Relaxed structures: AuCuTeSe3

In AuCuTeSe3, one Te atom in 8 was replaced by Bi or Po. All runs used one cell of 48 atoms, in which the atoms and the lattice relaxed.

AuCuTeSe3 (P21/m), relaxed in r2SCAN:
{"group": "P2_1/m", "cell": {"a": 4.746, "b": 7.522, "c": 8.287, "beta": 96.96}, "sites": [["Au", "2a", 0, 0, 0], ["Cu", "2e", 0.4299, 0.75, 0.3444], ["Se", "2e", 0.4279, 0.25, 0.3707], ["Se", "4f", 0.1053, 0.0032, 0.3044], ["Te", "2e", 0.3713, 0.25, 0.9323]]}

AuCuTeSe3 (P21/m), relaxed in PBEsol:
{"group": "P2_1/m", "cell": {"a": 4.44, "b": 7.504, "c": 8.215, "beta": 95.76}, "sites": [["Au", "2a", 0, 0, 0], ["Cu", "2e", 0.4362, 0.75, 0.3508], ["Se", "2e", 0.4266, 0.25, 0.3676], ["Se", "4f", 0.0821, 0.5014, 0.3067], ["Te", "2e", 0.4007, 0.25, 0.9374]]}

Bi substituting for Te in AuCuTeSe3 (P21/m), 1 in 8, relaxed in r2SCAN:
48
Lattice="-1.048 7.5464 8.2446 -1.048 -7.5464 8.2446 8.3901 0 8.2296" pbc="T T T"
Se 0.181 -0.039 2.486
Se 2.025 1.887 5.262
Cu 2.017 -1.881 5.4
Se 3.506 0.026 5.754
Te 0.799 -1.875 7.679
Au -1.018 -3.774 8.216
Au 3.7 -3.736 8.228
Au -1.046 -0.002 8.244
Au -1.046 3.775 8.244
Au 3.679 0.009 8.257
Au 3.679 3.764 8.257
Bi 1.781 -5.66 8.801
Te 1.843 1.887 8.832
Se 3.734 -3.842 10.708
Se -0.867 -3.734 10.731
Se -0.881 -0.03 10.747
Se -0.881 3.803 10.747
Se 3.869 -0.021 10.757
Se 3.869 3.794 10.757
Cu 5.397 1.887 11.047
Cu 0.586 1.887 11.097
Cu 0.495 -5.66 11.21
Se 0.6 -1.875 11.302
Se 5.247 -1.915 11.303
Se 0.6 5.648 11.302
Se 5.762 -5.66 13.384
Se 5.713 1.887 13.407
Se 0.958 1.887 13.46
Cu 0.969 -1.892 13.645
Cu 5.683 -1.892 13.617
Cu 5.683 5.665 13.617
Se 7.218 -3.799 13.931
Se 2.458 -3.8 13.998
Se 2.441 0.028 13.998
Se 7.163 0.019 13.969
Se 2.441 3.746 13.998
Se 7.163 3.754 13.969
Te -0.249 -1.898 15.923
Te 4.503 -1.949 15.917
Te 4.503 5.722 15.917
Au -2.066 0 16.461
Au 2.652 -0.037 16.472
Te 5.538 -5.66 16.996
Te 5.511 1.887 17.024
Se 2.686 0.069 18.953
Cu 4.266 1.887 19.288
Se 4.199 -1.858 19.547
Se 6.17 0.026 22.176

Bi substituting for Te in AuCuTeSe3 (P21/m), 1 in 8, relaxed in PBEsol:
48
Lattice="-0.925 7.5278 8.204 -0.925 -7.5278 8.204 7.8935 0 8.2512" pbc="T T T"
Se 0.105 0.004 2.492
Cu 1.894 -1.883 5.335
Se 1.89 1.882 5.302
Se 3.398 0.006 5.747
Te 0.935 -1.871 7.695
Au -0.909 -3.75 8.181
Au 3.511 -3.728 8.222
Au -0.917 0.002 8.2
Au -0.917 3.762 8.2
Au 3.485 -0.002 8.252
Au 3.485 3.766 8.252
Bi 1.562 -5.646 8.726
Te 6.079 1.882 8.735
Te 1.656 1.882 8.778
Se 3.437 -3.871 10.701
Se -0.82 -3.768 10.696
Se -0.861 -0.008 10.703
Se -0.861 3.771 10.703
Se 3.592 -0.003 10.753
Se 3.592 3.767 10.753
Cu 0.622 1.882 11.106
Cu 5.133 1.882 11.099
Cu 0.632 -5.646 11.209
Se 0.649 -1.869 11.223
Se 4.989 -1.918 11.248
Se 0.649 5.633 11.223
Se 5.47 -5.646 13.401
Se 0.977 1.882 13.425
Se 5.422 1.882 13.424
Cu 0.969 -1.881 13.539
Cu 5.382 -1.887 13.544
Cu 5.382 5.651 13.544
Se 6.941 -3.754 13.91
Se 2.472 0.005 13.941
Se 6.892 -0.009 13.948
Se 2.472 3.758 13.941
Se 6.892 3.773 13.948
Se 2.473 -3.77 13.951
Te 0.01 -1.893 15.899
Te 4.441 -1.94 15.913
Te 4.441 5.704 15.913
Au -1.834 -0.014 16.385
Au 2.586 -0.036 16.426
Te 5.132 1.882 16.958
Se 2.512 0.108 18.905
Cu 4.137 1.882 19.301
Se 4.064 -1.846 19.452
Se 6.016 -0.01 22.114

Po substituting for Te in AuCuTeSe3 (P21/m), 1 in 8, relaxed in r2SCAN:
48
Lattice="-1.0346 7.525 8.2379 -1.0346 -7.525 8.2379 8.4701 0 8.2426" pbc="T T T"
Se 0.156 -0.034 2.506
Se 2.028 1.881 5.243
Cu 2.024 -1.883 5.413
Se 3.514 0.03 5.739
Te 0.804 -1.883 7.689
Au -1.032 0 8.237
Au 3.726 0.003 8.242
Au -1.032 3.763 8.237
Po 1.821 -5.644 8.802
Te 1.893 1.881 8.814
Te 6.632 1.881 8.783
Se -0.879 -3.728 10.744
Se 3.905 -3.744 10.731
Se -0.848 -0.018 10.742
Se 3.923 -0.025 10.746
Se -0.848 3.781 10.742
Se 3.923 3.787 10.746
Cu 0.653 1.881 11.077
Cu 5.428 1.881 11.067
Cu 0.543 -5.644 11.171
Se 0.601 -1.882 11.306
Se 5.381 -1.885 11.287
Se 0.601 5.645 11.306
Se 5.799 -5.644 13.407
Se 1.048 1.881 13.417
Se 5.796 1.881 13.417
Cu 5.76 -1.888 13.629
Cu 5.76 5.651 13.629
Cu 0.989 -1.879 13.651
Se 2.48 -3.792 13.977
Se 7.265 -3.789 13.963
Se 2.505 0.016 13.97
Se 7.252 0.019 13.974
Se 2.505 3.747 13.97
Se 7.252 3.743 13.974
Te -0.23 -1.88 15.927
Te 4.543 -1.908 15.907
Te 4.543 5.67 15.907
Au 2.691 -3.766 16.48
Au 7.433 -3.762 16.475
Au 2.71 -0.027 16.468
Au 2.71 3.789 16.468
Te 5.604 1.881 17.027
Se 2.871 -0.019 18.969
Cu 4.376 1.881 19.298
Se 4.346 -1.877 19.525
Se 6.23 0.027 22.201
Au 6.399 -0.001 24.713

Po substituting for Te in AuCuTeSe3 (P21/m), 1 in 8, relaxed in PBEsol:
48
Lattice="-0.9172 7.5096 8.1792 -0.9172 -7.5096 8.1792 7.9894 0 8.2442" pbc="T T T"
Se 0.059 -0.004 2.512
Se 1.932 1.877 5.243
Cu 1.917 -1.881 5.338
Se 3.431 -0.001 5.707
Te 0.926 -1.879 7.685
Au -0.912 0.001 8.18
Au 3.539 0 8.214
Au -0.912 3.753 8.18
Au 3.539 3.754 8.214
Po 1.641 -5.632 8.713
Te 1.704 1.877 8.726
Te 6.145 1.877 8.736
Se -0.858 -3.751 10.691
Se 3.627 -3.768 10.698
Se -0.83 0.013 10.688
Se 3.636 0.006 10.721
Se -0.83 3.742 10.688
Se 3.636 3.749 10.721
Cu 0.599 -5.632 11.143
Cu 0.698 1.877 11.063
Cu 5.165 1.877 11.087
Se 0.637 -1.876 11.21
Se 5.109 -1.879 11.225
Se 0.637 5.631 11.21
Se 5.52 -5.632 13.388
Se 1.079 1.877 13.365
Se 5.512 1.877 13.399
Cu 1 -1.874 13.517
Cu 5.468 -1.88 13.529
Cu 5.468 5.635 13.529
Se 2.514 -3.754 13.886
Se 6.997 -3.747 13.905
Se 2.546 -0.018 13.879
Se 6.987 -0.009 13.917
Se 2.546 3.773 13.879
Se 6.987 3.763 13.917
Te 0.009 -1.876 15.864
Te 4.486 -1.909 15.877
Te 4.486 5.664 15.877
Au 7.06 -3.744 16.421
Au 2.653 -0.03 16.38
Au 2.653 3.785 16.38
Au 7.06 7.498 16.421
Te 5.234 1.877 16.914
Se 2.71 0.013 18.878
Cu 4.242 1.877 19.258
Se 4.192 -1.876 19.404
Se 6.08 -0.007 22.084
